Relaxed structures from a DFT study of the 180° domain wall on (21-30) in wurtzite Al0.954Sc0.046N

They can include metastable forms and reference structures, such as a clean host or a free molecule. Learned potentials proposed many of the starting structures, and made any amorphous part.

The alloy with the wall at one place (Al103N108Sc5), relaxed in r2SCAN+rVV10:
216
Lattice="9.9676 0 0.0028 0 8.2655 -0.0031 0.0077 2.94 27.6995" pbc="T T T"
N 2.61 0.188 0.355
Sc 4.734 0.235 0.364
N 7.542 0.24 0.372
Al 9.521 0.237 0.389
Al 2.048 1.923 0.729
N 0.109 1.977 0.736
Al 7.1 2.043 0.739
N 5.197 2.165 0.76
N 7.676 5.541 1.367
Al 9.587 5.551 1.421
Al 4.586 5.532 1.473
N 2.68 5.595 1.575
N 0.162 7.323 1.731
Al 2.07 7.332 1.764
Al 7.088 7.276 1.755
N 5.225 7.217 1.88
N 2.659 2.59 2.408
Al 4.563 2.62 2.44
N 7.663 2.613 2.437
Al 9.552 2.599 2.429
N 0.194 4.358 2.749
Al 7.064 4.388 2.719
Al 2.079 4.356 2.803
N 5.167 4.357 2.811
N 7.669 7.918 3.423
Al 9.559 7.918 3.449
N 2.669 7.928 3.464
Al 4.57 7.894 3.492
N 0.191 1.415 3.771
Al 2.083 1.419 3.789
N 5.151 1.411 3.79
Al 7.06 1.392 3.762
N 7.703 5.063 4.341
Al 9.579 4.986 4.437
N 2.64 4.953 4.504
Al 4.544 4.965 4.492
N 0.189 6.745 4.807
Al 2.084 6.737 4.818
Al 7.067 6.759 4.791
N 5.159 6.723 4.851
N 7.697 1.846 5.46
N 2.641 2.002 5.498
Al 4.546 1.994 5.497
Al 9.578 1.962 5.482
N 0.117 3.774 5.82
N 5.06 3.769 5.848
Sc 7.134 3.777 5.828
Al 2.062 3.773 5.851
N 2.673 7.316 6.523
Al 4.573 7.312 6.538
N 7.651 7.28 6.526
Al 9.557 7.31 6.516
N 0.185 0.808 6.854
Al 2.08 0.815 6.86
N 5.158 0.819 6.857
Al 7.064 0.78 6.858
N 2.643 4.368 7.55
Al 4.545 4.365 7.554
Al 9.576 4.378 7.559
N 7.698 4.409 7.689
N 0.188 6.141 7.873
Al 2.082 6.142 7.882
N 5.155 6.129 7.895
Al 7.06 6.145 7.92
Al 9.559 1.409 8.547
N 2.671 1.414 8.557
Al 4.573 1.414 8.558
N 7.651 1.413 8.551
N 0.186 3.176 8.871
Al 2.079 3.18 8.9
N 5.16 3.181 8.902
Al 7.063 3.178 8.94
N 2.67 6.729 9.582
Al 4.572 6.728 9.59
N 7.651 6.746 9.605
Al 9.554 6.721 9.573
N 0.178 8.476 9.886
Al 2.078 8.494 9.907
N 5.161 8.5 9.913
Al 7.06 8.507 9.916
N 2.686 3.789 10.586
Al 4.579 3.783 10.597
N 7.645 3.766 10.634
Al 9.55 3.775 10.558
N 0.17 5.542 10.939
Al 2.076 5.546 10.934
N 5.165 5.545 10.943
Al 7.066 5.542 10.944
N 2.684 9.084 11.606
Al 4.572 9.084 11.616
N 7.649 9.099 11.61
Al 9.549 9.08 11.574
N 0.233 2.541 11.784
Al 2.101 2.582 11.905
N 5.139 2.591 11.965
Al 7.047 2.588 11.988
Al 4.568 6.148 12.64
N 7.649 6.134 12.646
N 2.681 6.154 12.628
Al 9.542 6.189 12.64
N 0.158 7.94 12.939
Al 2.083 7.909 12.939
N 5.146 7.899 12.943
Al 7.067 7.896 12.93
N 2.566 3.203 13.646
Al 4.549 3.211 13.642
N 7.599 3.183 13.673
Sc 9.72 3.201 13.656
Al 7.058 4.935 13.981
Al 2.111 5.006 13.992
N 5.122 4.952 13.982
N 0.212 5.133 14.014
N 2.176 8.484 14.737
Al 5.244 8.51 14.726
N 7.161 8.49 14.703
Al 0.261 8.461 14.765
Al 7.732 1.947 15.091
Al 2.732 1.962 15.089
N 4.644 1.983 15.069
N 9.633 1.879 15.21
Al 0.289 5.578 15.814
N 2.212 5.556 15.793
Al 5.236 5.558 15.772
N 7.161 5.556 15.766
Al 7.75 7.319 16.038
Al 2.779 7.313 16.077
N 4.657 7.319 16.062
N 9.644 7.304 16.125
Al 5.254 2.593 16.747
N 7.144 2.594 16.742
Al 0.275 2.568 16.813
N 2.167 2.59 16.771
Al 7.749 4.335 17.07
N 9.656 4.348 17.113
Al 2.773 4.352 17.101
N 4.657 4.351 17.087
N 7.112 8.002 17.663
Al 0.301 7.916 17.803
N 2.207 7.912 17.785
Al 5.237 7.934 17.755
Al 2.768 9.682 18.131
N 4.66 9.692 18.123
Al 7.742 9.7 18.111
N 9.649 9.667 18.172
N 7.117 4.789 18.776
Al 0.303 4.934 18.817
N 2.205 4.939 18.808
Al 5.238 4.906 18.794
Al 2.78 6.716 19.145
N 4.725 6.717 19.141
Sc 7.681 6.718 19.148
N 9.76 6.713 19.161
N 7.161 10.225 19.843
N 2.171 10.263 19.825
Al 5.259 10.256 19.828
Al 0.271 10.255 19.853
Al 7.75 3.723 20.173
Al 2.765 3.76 20.172
N 4.661 3.755 20.167
N 9.655 3.762 20.178
Al 0.304 7.308 20.868
N 2.208 7.309 20.855
Al 5.232 7.319 20.888
N 7.111 7.351 21.007
Al 2.768 9.086 21.175
N 4.66 9.089 21.188
Al 7.748 9.089 21.234
N 9.654 9.071 21.208
Al 0.27 4.357 21.876
N 2.169 4.361 21.861
Al 5.26 4.358 21.851
N 7.168 4.359 21.867
Al 2.763 6.12 22.218
N 4.658 6.11 22.22
N 9.659 6.126 22.224
Al 7.752 6.124 22.256
Al 0.275 9.671 22.895
N 2.176 9.678 22.855
Al 5.254 9.679 22.889
N 7.155 9.695 22.919
Al 2.764 3.175 23.206
N 4.666 3.187 23.195
Al 7.752 3.186 23.237
N 9.652 3.174 23.239
Al 0.277 6.72 23.922
N 2.18 6.723 23.919
Al 5.259 6.708 23.911
N 7.159 6.71 23.945
Al 2.77 8.504 24.204
N 4.674 8.469 24.231
Al 7.742 8.485 24.246
N 9.636 8.484 24.245
Al 0.275 3.768 24.937
N 2.168 3.783 24.89
Al 5.26 3.779 24.886
N 7.153 3.781 24.932
Al 2.778 5.515 25.265
N 4.681 5.543 25.297
Al 7.757 5.533 25.285
N 9.643 5.527 25.27
N 2.115 9.184 25.813
Al 0.253 9.12 25.921
Al 5.269 9.066 25.932
N 7.176 9.077 25.957
N 4.661 10.806 26.119
Al 2.752 10.87 26.221
Al 7.716 10.849 26.263
N 9.628 10.863 26.291
N 2.146 5.968 26.945
Al 0.244 6.089 26.961
Al 5.291 6.211 26.974
N 7.23 6.155 26.968
Sc 2.603 7.902 27.33
N 4.728 7.946 27.341
Al 7.791 7.896 27.289
N 9.771 7.896 27.311

The alloy with the wall at one place (Al103N108Sc5), relaxed in r2SCAN+rVV10:
216
Lattice="9.9676 0 -0.0032 0 8.2655 -0.0032 -0.009 2.9395 27.7008" pbc="T T T"
N 7.634 0.233 0.338
N 2.661 0.232 0.376
Al 9.554 0.204 0.389
Al 4.573 0.258 0.372
Al 2.085 1.962 0.74
N 5.168 1.998 0.706
Al 7.082 1.97 0.714
N 0.185 1.886 0.843
N 2.665 5.559 1.401
Al 4.585 5.569 1.411
N 7.593 5.576 1.433
Al 9.523 5.589 1.445
N 0.185 7.309 1.739
Al 2.067 7.309 1.704
N 5.146 7.337 1.717
Al 7.036 7.346 1.683
N 2.675 2.601 2.405
Al 4.564 2.601 2.388
N 7.646 2.605 2.381
Al 9.538 2.582 2.442
Al 7.041 4.344 2.726
N 0.175 4.356 2.727
Al 2.069 4.366 2.718
N 5.145 4.365 2.741
N 7.692 8.018 3.305
N 2.625 7.919 3.416
Al 4.526 7.924 3.416
Al 9.571 7.949 3.41
Al 7.053 1.446 3.749
N 0.177 1.433 3.812
Al 2.07 1.428 3.766
N 5.148 1.418 3.752
N 7.692 4.798 4.42
Al 4.525 4.948 4.436
Al 9.57 4.914 4.444
N 2.622 4.95 4.435
N 0.107 6.726 4.795
Al 2.052 6.727 4.778
N 5.043 6.727 4.774
Sc 7.124 6.728 4.786
N 2.667 2.008 5.458
Al 4.565 2.002 5.456
N 7.635 1.971 5.483
Al 9.54 2 5.494
Al 7.053 3.736 5.814
N 0.173 3.765 5.828
Al 2.068 3.769 5.803
N 5.147 3.774 5.785
N 2.626 7.32 6.486
Al 4.531 7.32 6.488
Al 9.569 7.329 6.536
N 7.689 7.362 6.648
Al 2.069 0.832 6.81
N 5.147 0.817 6.813
N 0.175 0.834 6.851
Al 7.051 0.833 6.872
N 2.66 4.372 7.493
Al 4.56 4.368 7.479
N 7.641 4.37 7.508
Al 9.546 4.368 7.517
Al 2.069 6.134 7.85
N 5.144 6.131 7.836
N 0.176 6.128 7.875
Al 7.052 6.133 7.897
N 2.662 1.425 8.489
Al 4.564 1.417 8.508
Al 9.543 1.424 8.545
N 7.643 1.44 8.557
Al 2.068 3.185 8.842
N 5.152 3.192 8.821
N 0.168 3.19 8.88
Al 7.052 3.199 8.874
N 2.655 6.738 9.547
Al 4.559 6.719 9.536
N 7.643 6.718 9.589
Al 9.541 6.73 9.565
Al 2.062 8.519 9.839
N 5.167 8.472 9.839
N 0.158 8.503 9.906
Al 7.063 8.492 9.885
N 2.659 3.797 10.524
Al 4.555 3.785 10.508
N 7.66 3.79 10.57
Al 9.55 3.783 10.583
Al 2.05 5.533 10.884
N 5.157 5.54 10.905
Al 7.053 5.539 10.938
N 0.156 5.551 10.931
N 2.708 9.203 11.448
Al 4.576 9.106 11.502
N 7.637 9.08 11.596
Al 9.537 9.097 11.621
N 5.182 2.561 11.744
N 0.171 2.597 11.929
Al 2.09 2.627 11.872
Al 7.079 2.585 11.882
N 2.655 6.002 12.563
Al 4.561 6.146 12.586
N 7.605 6.148 12.626
Al 9.542 6.171 12.617
N 5.04 7.937 12.937
Al 7.028 7.899 12.931
N 0.1 7.921 12.987
Sc 2.219 7.928 12.969
N 2.25 3.145 13.726
Al 0.264 3.187 13.722
Sc 5.077 3.156 13.698
N 7.196 3.168 13.676
Al 2.73 4.936 14.087
Al 7.721 4.915 14.057
N 9.657 4.936 14.053
N 4.639 5.08 14.11
N 7.127 8.493 14.704
Al 0.218 8.503 14.782
Al 5.208 8.458 14.788
N 2.11 8.524 14.922
Al 7.727 1.985 15.031
N 9.628 2.009 15.066
N 4.586 1.879 15.22
Al 2.717 1.977 15.166
Al 0.237 5.543 15.753
N 2.132 5.542 15.77
N 7.145 5.54 15.751
Al 5.246 5.552 15.789
Al 7.715 7.324 16.049
N 4.627 7.286 16.131
N 9.607 7.305 16.103
Al 2.739 7.299 16.153
N 7.138 2.582 16.735
Al 0.234 2.593 16.789
N 2.126 2.611 16.831
Al 5.236 2.567 16.826
N 4.632 4.343 17.116
Al 7.722 4.328 17.095
Al 2.735 4.361 17.133
N 9.624 4.362 17.117
N 7.078 7.995 17.678
Al 0.272 7.902 17.801
N 2.176 7.899 17.849
Al 5.202 7.928 17.802
Al 7.716 9.694 18.116
N 9.622 9.666 18.137
Al 2.731 9.68 18.173
N 4.629 9.682 18.195
N 7.081 4.782 18.792
Al 0.272 4.936 18.821
N 2.178 4.944 18.841
Al 5.201 4.899 18.83
Al 2.755 6.714 19.196
N 4.697 6.709 19.185
Sc 7.647 6.713 19.165
N 9.724 6.713 19.156
Al 0.237 10.252 19.849
Al 5.23 10.25 19.881
N 7.137 10.219 19.858
N 2.136 10.257 19.871
Al 7.719 3.719 20.19
Al 2.733 3.754 20.206
N 4.63 3.75 20.213
N 9.624 3.758 20.173
Al 0.275 7.307 20.863
N 2.177 7.307 20.896
Al 5.201 7.315 20.924
N 7.078 7.35 21.022
Al 2.733 9.083 21.229
N 4.627 9.085 21.238
N 9.626 9.065 21.205
Al 7.721 9.084 21.252
Al 0.237 4.351 21.878
N 2.139 4.352 21.899
Al 5.227 4.353 21.901
N 7.135 4.356 21.887
N 9.625 6.128 22.193
Al 2.734 6.114 22.252
N 4.626 6.109 22.255
Al 7.72 6.125 22.267
Al 0.243 9.657 22.907
N 2.144 9.667 22.928
Al 5.226 9.672 22.931
N 7.13 9.687 22.938
Al 7.722 3.179 23.249
N 9.622 3.151 23.216
Al 2.736 3.172 23.252
N 4.635 3.174 23.257
Al 0.246 6.718 23.889
N 2.149 6.711 23.948
Al 5.219 6.72 23.941
N 7.114 6.725 23.951
Al 2.735 8.481 24.279
N 4.634 8.486 24.282
Al 7.718 8.486 24.278
N 9.625 8.482 24.274
Al 0.253 3.753 24.906
N 7.111 3.766 24.942
N 2.152 3.767 24.952
Al 5.221 3.76 24.959
N 9.57 5.481 25.118
Al 2.747 5.529 25.316
N 4.652 5.532 25.306
Al 7.7 5.521 25.256
Al 0.256 9.126 25.975
N 2.15 9.073 25.985
Al 5.228 9.091 25.98
N 7.113 9.096 25.967
Al 2.727 10.837 26.287
N 4.647 10.841 26.29
Al 7.718 10.848 26.26
N 9.644 10.878 26.266
Sc 0.081 6.14 26.994
N 2.202 6.12 27.011
N 7.229 6.145 26.986
Al 5.246 6.152 26.98
Al 2.746 7.873 27.321
N 4.681 7.894 27.323
Al 7.681 7.947 27.331
N 9.579 8.071 27.347

The alloy with the wall at one place (Al103N108Sc5), relaxed in r2SCAN+rVV10:
216
Lattice="9.9676 0 0 0 8.2655 0 -0.0178 2.9287 27.7019" pbc="T T T"
N 7.636 0.234 0.337
N 2.662 0.233 0.376
Al 9.555 0.205 0.392
Al 4.574 0.259 0.372
Al 2.087 1.963 0.74
N 5.169 1.999 0.707
Al 7.083 1.971 0.714
N 0.186 1.887 0.842
N 2.667 5.56 1.402
Al 4.586 5.57 1.412
N 7.595 5.577 1.433
Al 9.524 5.59 1.448
N 0.187 7.31 1.738
Al 2.069 7.311 1.704
N 5.148 7.338 1.718
Al 7.037 7.348 1.683
N 2.677 2.602 2.405
Al 4.566 2.602 2.389
N 7.647 2.606 2.381
Al 9.54 2.583 2.444
Al 7.042 4.344 2.727
N 0.177 4.356 2.727
Al 2.071 4.367 2.719
N 5.147 4.366 2.743
N 7.693 8.02 3.304
N 2.627 7.92 3.417
Al 4.528 7.925 3.417
Al 9.573 7.95 3.411
Al 7.055 1.448 3.75
N 0.179 1.434 3.811
Al 2.072 1.429 3.766
N 5.15 1.42 3.754
N 7.693 4.798 4.422
Al 4.527 4.949 4.438
Al 9.572 4.914 4.447
N 2.624 4.951 4.437
N 0.11 6.726 4.791
Al 2.054 6.728 4.779
N 5.044 6.728 4.776
Sc 7.125 6.729 4.785
N 2.67 2.009 5.459
Al 4.568 2.003 5.459
N 7.637 1.971 5.484
Al 9.542 2.001 5.495
Al 7.056 3.736 5.818
N 0.175 3.765 5.829
Al 2.07 3.77 5.806
N 5.149 3.776 5.789
N 2.629 7.32 6.487
Al 4.533 7.321 6.491
Al 9.571 7.328 6.534
N 7.691 7.361 6.646
N 0.178 0.832 6.846
Al 2.072 0.833 6.81
N 5.15 0.818 6.817
Al 7.052 0.832 6.873
N 2.662 4.372 7.498
Al 4.563 4.37 7.485
N 7.643 4.37 7.513
Al 9.55 4.368 7.521
Al 2.071 6.134 7.849
N 5.144 6.135 7.842
N 0.178 6.129 7.868
Al 7.05 6.135 7.895
N 2.669 1.424 8.488
Al 4.569 1.419 8.513
Al 9.544 1.422 8.537
N 7.644 1.436 8.559
Al 2.075 3.181 8.847
N 5.154 3.194 8.827
N 0.172 3.183 8.878
Al 7.052 3.193 8.875
N 2.66 6.738 9.552
Al 4.562 6.719 9.552
N 7.645 6.726 9.586
Al 9.535 6.731 9.559
Al 2.067 8.517 9.836
N 5.17 8.475 9.85
N 0.172 8.497 9.888
Al 7.064 8.495 9.903
N 2.672 3.798 10.532
Al 4.564 3.798 10.519
N 7.658 3.778 10.575
Al 9.542 3.779 10.58
N 0.126 5.537 10.878
Al 2.05 5.521 10.856
N 5.15 5.546 10.9
Al 7.076 5.53 10.906
N 2.672 9.204 11.444
Al 4.574 9.113 11.503
N 7.678 9.099 11.58
Al 9.588 9.126 11.576
N 5.181 2.562 11.751
N 0.189 2.611 11.935
Al 2.1 2.632 11.883
Al 7.075 2.573 11.897
N 2.111 5.976 12.657
Al 0.218 6.09 12.68
N 7.185 6.138 12.692
Al 5.248 6.203 12.683
Sc 2.59 7.907 13.022
Al 7.755 7.884 13.015
N 9.735 7.892 13.03
N 4.717 7.959 12.992
N 2.27 3.144 13.737
Al 0.273 3.178 13.734
Sc 5.056 3.169 13.698
N 7.184 3.175 13.684
Al 7.731 4.93 14.031
N 9.633 4.932 14.053
Al 2.729 4.96 14.064
N 4.602 5.126 14.064
Al 5.247 8.46 14.735
N 7.159 8.491 14.685
Al 0.222 8.496 14.778
N 2.084 8.522 14.906
Al 7.724 2 15.038
N 9.629 2.007 15.072
N 4.599 1.876 15.216
Al 2.724 1.972 15.169
N 7.139 5.537 15.743
Al 0.234 5.54 15.764
N 2.132 5.541 15.771
Al 5.234 5.56 15.774
Al 2.741 7.301 16.149
N 4.636 7.301 16.112
Al 7.712 7.32 16.06
N 9.607 7.301 16.112
N 7.137 2.582 16.741
Al 0.236 2.589 16.791
N 2.128 2.607 16.831
Al 5.236 2.565 16.823
N 4.631 4.345 17.103
Al 7.717 4.33 17.09
Al 2.734 4.361 17.128
N 9.621 4.358 17.122
N 7.077 7.997 17.68
Al 0.274 7.901 17.802
N 2.179 7.9 17.845
Al 5.2 7.931 17.791
Al 7.717 9.695 18.119
N 9.623 9.664 18.142
Al 2.734 9.681 18.175
N 4.629 9.684 18.194
N 7.08 4.783 18.79
Al 0.272 4.935 18.822
N 2.179 4.942 18.839
Al 5.201 4.901 18.822
Al 2.756 6.713 19.193
N 4.697 6.711 19.179
Sc 7.646 6.713 19.165
N 9.724 6.712 19.159
N 7.138 10.22 19.859
Al 0.238 10.251 19.85
N 2.136 10.257 19.871
Al 5.231 10.251 19.879
Al 7.718 3.721 20.188
Al 2.734 3.755 20.204
N 4.631 3.752 20.208
N 9.624 3.758 20.176
Al 0.276 7.307 20.863
N 2.179 7.307 20.894
Al 5.201 7.316 20.92
N 7.078 7.351 21.021
Al 2.734 9.083 21.229
N 4.627 9.086 21.236
N 9.627 9.065 21.209
Al 7.721 9.084 21.252
Al 0.237 4.351 21.878
N 2.14 4.353 21.898
Al 5.227 4.354 21.898
N 7.135 4.357 21.885
N 9.626 6.128 22.196
Al 2.734 6.114 22.25
N 4.626 6.111 22.253
Al 7.72 6.126 22.267
Al 0.244 9.658 22.907
N 2.145 9.668 22.928
Al 5.226 9.672 22.93
N 7.13 9.688 22.938
Al 7.723 3.18 23.248
N 9.623 3.152 23.219
Al 2.737 3.173 23.251
N 4.636 3.175 23.256
Al 0.247 6.718 23.889
N 2.15 6.712 23.947
Al 5.22 6.721 23.94
N 7.114 6.725 23.95
Al 2.735 8.482 24.278
N 4.635 8.486 24.282
Al 7.719 8.487 24.278
N 9.626 8.483 24.277
Al 0.254 3.754 24.905
N 7.111 3.767 24.941
N 2.153 3.768 24.952
Al 5.222 3.761 24.958
N 9.571 5.481 25.121
Al 2.748 5.53 25.315
N 4.654 5.533 25.305
Al 7.701 5.522 25.256
Al 0.257 9.126 25.975
N 2.151 9.073 25.985
Al 5.229 9.092 25.98
N 7.114 9.096 25.967
Al 2.728 10.838 26.287
N 4.648 10.843 26.29
Al 7.719 10.849 26.259
N 9.645 10.879 26.268
Sc 0.082 6.141 26.993
N 2.203 6.121 27.01
N 7.23 6.146 26.986
Al 5.247 6.153 26.98
Al 2.747 7.874 27.321
N 4.682 7.895 27.323
Al 7.682 7.948 27.331
N 9.58 8.072 27.35

The alloy with the wall at one place (Al103N108Sc5), relaxed in r2SCAN+rVV10:
216
Lattice="9.9676 0 0 0 8.2655 0 -0.0178 2.9287 27.7019" pbc="T T T"
N 7.638 0.233 0.339
N 2.664 0.232 0.378
Al 9.557 0.204 0.394
Al 4.576 0.258 0.374
Al 2.089 1.962 0.742
N 5.171 1.998 0.708
Al 7.086 1.97 0.715
N 0.188 1.886 0.844
N 2.669 5.559 1.403
Al 4.588 5.569 1.413
N 7.597 5.576 1.434
Al 9.527 5.589 1.45
N 0.189 7.309 1.741
Al 2.071 7.309 1.707
N 5.15 7.337 1.72
Al 7.04 7.346 1.685
N 2.679 2.601 2.407
Al 4.568 2.601 2.389
N 7.649 2.606 2.382
Al 9.542 2.582 2.446
Al 7.044 4.344 2.728
N 0.179 4.356 2.729
Al 2.073 4.366 2.721
N 5.149 4.365 2.744
N 7.695 8.019 3.307
N 2.628 7.918 3.42
Al 4.53 7.924 3.419
Al 9.575 7.949 3.415
N 0.18 1.433 3.813
Al 2.074 1.428 3.769
N 5.152 1.419 3.754
Al 7.057 1.447 3.75
N 7.695 4.798 4.422
N 2.625 4.95 4.44
Al 4.529 4.948 4.439
Al 9.574 4.914 4.449
N 0.111 6.726 4.797
Al 2.056 6.727 4.783
N 5.046 6.727 4.777
Sc 7.128 6.728 4.788
N 2.671 2.008 5.462
Al 4.569 2.003 5.458
N 7.639 1.972 5.484
Al 9.544 2.001 5.498
Al 7.057 3.736 5.816
N 0.177 3.765 5.83
Al 2.072 3.769 5.81
N 5.151 3.775 5.79
N 2.63 7.318 6.492
Al 4.534 7.319 6.491
Al 9.573 7.329 6.542
N 7.694 7.362 6.649
Al 2.072 0.832 6.814
N 5.152 0.817 6.815
N 0.178 0.834 6.851
Al 7.055 0.834 6.872
N 2.664 4.371 7.502
Al 4.564 4.369 7.485
N 7.644 4.371 7.508
Al 9.551 4.369 7.521
N 5.148 6.133 7.841
N 0.181 6.128 7.879
Al 2.074 6.132 7.86
Al 7.057 6.134 7.898
N 2.666 1.423 8.492
Al 4.566 1.417 8.508
Al 9.546 1.424 8.547
N 7.646 1.442 8.557
N 5.153 3.191 8.827
N 0.173 3.189 8.879
Al 2.075 3.182 8.855
Al 7.054 3.2 8.874
Al 4.564 6.721 9.543
N 2.66 6.737 9.562
N 7.65 6.723 9.589
Al 9.551 6.729 9.574
Al 2.066 8.521 9.845
N 5.169 8.477 9.84
N 0.163 8.504 9.902
Al 7.065 8.496 9.884
N 2.653 3.782 10.545
Al 4.557 3.782 10.516
N 7.663 3.795 10.565
Al 9.555 3.789 10.575
Al 2.067 5.525 10.903
N 5.16 5.542 10.906
Al 7.06 5.544 10.928
N 0.167 5.555 10.939
Al 4.573 9.113 11.5
N 2.699 9.208 11.454
N 7.64 9.083 11.594
Al 9.544 9.082 11.618
N 5.213 2.565 11.764
N 0.141 2.6 11.948
Al 2.053 2.626 11.927
Al 7.079 2.592 11.889
N 2.697 5.954 12.614
Al 4.57 6.121 12.614
N 7.635 6.154 12.629
Al 9.536 6.158 12.646
N 5.024 7.938 12.928
Al 7.024 7.908 12.919
N 0.118 7.916 12.98
Sc 2.246 7.915 12.972
Sc 4.703 3.18 13.648
N 7.541 3.197 13.632
Al 9.519 3.202 13.638
N 2.575 3.125 13.677
N 0.108 4.949 13.991
Al 2.043 4.882 13.995
Al 7.089 4.994 13.999
N 5.195 5.106 14.02
N 7.114 8.482 14.699
Al 0.227 8.517 14.769
Al 5.203 8.455 14.777
N 2.118 8.523 14.916
Al 7.685 1.958 15.077
N 9.597 1.993 15.087
N 4.625 1.879 15.225
Al 2.723 1.97 15.168
N 2.141 5.538 15.779
Al 0.218 5.554 15.786
Al 5.254 5.566 15.82
N 7.183 5.557 15.805
Al 2.735 7.286 16.144
N 4.619 7.286 16.123
Al 7.728 7.331 16.054
N 9.615 7.319 16.102
Al 0.239 2.591 16.773
N 2.129 2.608 16.822
Al 5.237 2.571 16.829
N 7.129 2.591 16.753
N 4.631 4.345 17.111
Al 7.734 4.329 17.104
Al 2.737 4.362 17.119
N 9.628 4.354 17.125
N 7.078 8.007 17.677
Al 0.277 7.908 17.8
N 2.179 7.898 17.844
Al 5.201 7.934 17.797
Al 7.72 9.698 18.126
N 9.626 9.67 18.14
Al 2.732 9.68 18.171
N 4.627 9.685 18.196
N 7.083 4.781 18.8
Al 0.279 4.934 18.825
N 2.184 4.94 18.838
Al 5.204 4.899 18.831
Al 2.758 6.712 19.191
N 4.701 6.711 19.18
Sc 7.647 6.715 19.16
N 9.726 6.713 19.154
Al 0.241 10.253 19.849
Al 5.232 10.25 19.882
N 7.139 10.221 19.863
N 2.139 10.256 19.869
Al 7.722 3.721 20.196
Al 2.736 3.754 20.204
N 4.632 3.75 20.213
N 9.627 3.759 20.178
Al 0.277 7.306 20.86
N 2.18 7.305 20.893
Al 5.205 7.315 20.922
N 7.082 7.349 21.019
Al 2.736 9.082 21.228
N 4.629 9.084 21.238
N 9.63 9.065 21.208
Al 7.724 9.083 21.253
Al 0.24 4.351 21.88
N 2.142 4.352 21.898
Al 5.23 4.352 21.902
N 7.138 4.356 21.891
N 9.628 6.128 22.195
Al 2.737 6.113 22.25
N 4.629 6.11 22.254
Al 7.723 6.125 22.267
Al 0.247 9.657 22.907
N 2.147 9.666 22.927
Al 5.229 9.671 22.932
N 7.133 9.686 22.94
N 9.625 3.151 23.221
Al 2.739 3.171 23.252
N 4.638 3.174 23.258
Al 7.725 3.178 23.251
Al 0.249 6.718 23.889
N 2.153 6.711 23.948
Al 5.222 6.72 23.941
N 7.117 6.725 23.951
Al 2.738 8.481 24.279
N 4.637 8.485 24.283
Al 7.722 8.486 24.279
N 9.629 8.482 24.278
Al 0.257 3.753 24.907
N 7.114 3.765 24.944
N 2.155 3.767 24.953
Al 5.225 3.759 24.96
N 9.574 5.481 25.122
Al 2.75 5.529 25.316
N 4.656 5.532 25.306
Al 7.703 5.521 25.257
Al 0.259 9.125 25.976
N 2.153 9.072 25.986
Al 5.231 9.091 25.981
N 7.117 9.095 25.968
Al 2.73 10.837 26.289
N 4.65 10.841 26.292
Al 7.722 10.848 26.261
N 9.648 10.877 26.27
Sc 0.084 6.14 26.994
N 2.205 6.12 27.011
N 7.232 6.145 26.987
Al 5.25 6.152 26.981
Al 2.749 7.873 27.322
N 4.684 7.894 27.324
Al 7.685 7.947 27.332
N 9.583 8.071 27.352
